Relaxed point defects in LaVO4 (I41/amd)

Each is one defect in a periodic cell, named by the atoms that it adds and removes. Nearby atoms may have rearranged, and its site needn't be the most stable one. Unless it was free, the lattice is the bulk crystal's, which may come from another functional.

One O vacancy (La12O47V12, net moment 2 μB), relaxed in r2SCAN+U:
71
Lattice="-7.4677 7.4677 0 3.7338 -3.7338 -9.8202 -18.6692 3.7338 3.2734" pbc="T T T"
La -3.746 1.929 -9.054
V 0.016 -1.803 -9.049
O -3.743 -0.492 -8.472
O 0.001 -0.486 -7.964
O -7.425 4.336 -7.967
O -7.441 -0.506 -7.913
V -3.739 -1.816 -7.391
La -7.484 1.936 -7.402
O -5.073 1.949 -6.858
O -2.429 1.945 -6.855
O -9.901 1.921 -6.836
O -12.552 1.988 -6.844
O -19.991 5.647 -6.305
O -12.53 5.641 -6.292
O -17.337 5.661 -6.29
O -9.883 5.65 -6.32
La 0.057 -1.825 -5.771
V -11.229 1.935 -5.75
V -3.752 1.917 -5.764
La -14.931 5.767 -5.743
O -14.926 0.603 -5.447
O -7.481 0.601 -5.221
O -7.495 3.235 -5.211
O -11.25 0.604 -4.678
O -3.758 0.589 -4.684
O -11.216 3.246 -4.653
O -3.75 3.222 -4.664
V -7.489 1.927 -4.114
La -11.19 5.647 -4.126
La -18.686 5.657 -4.138
V -14.924 1.589 -3.996
O -16.251 5.594 -3.594
O -13.625 5.605 -3.592
O -8.802 5.6 -3.607
O -6.157 5.598 -3.543
O -8.804 1.92 -3.034
O -6.163 1.931 -3.035
O -16.282 1.912 -2.889
O -13.574 1.889 -2.855
La -3.747 1.929 -2.497
V -14.939 5.632 -2.484
V -7.498 5.592 -2.503
La -11.264 1.918 -2.449
O -18.687 4.322 -1.971
O -18.653 6.961 -1.962
O -11.215 4.337 -1.919
O -11.2 6.982 -1.943
O -7.504 6.94 -1.455
O -7.504 4.297 -1.377
O -14.93 4.353 -1.361
O -14.943 6.977 -1.43
V -18.673 5.637 -0.889
La -14.939 1.935 -0.833
La -7.474 1.914 -0.838
V -11.215 5.665 -0.847
O -9.877 1.852 -0.25
O -5.046 1.908 -0.311
O -2.394 1.974 -0.32
O -12.51 1.862 -0.188
O -19.997 5.641 0.2
O -17.351 5.619 0.207
O -12.536 5.671 0.248
O -9.897 5.656 0.242
La -14.938 5.671 0.796
V -18.645 9.332 0.858
O -14.929 8.067 1.33
O -14.945 3.261 1.37
O -22.402 8.069 1.356
O -18.648 8.047 2.024
La -18.673 5.557 2.324
V -22.397 9.393 2.435
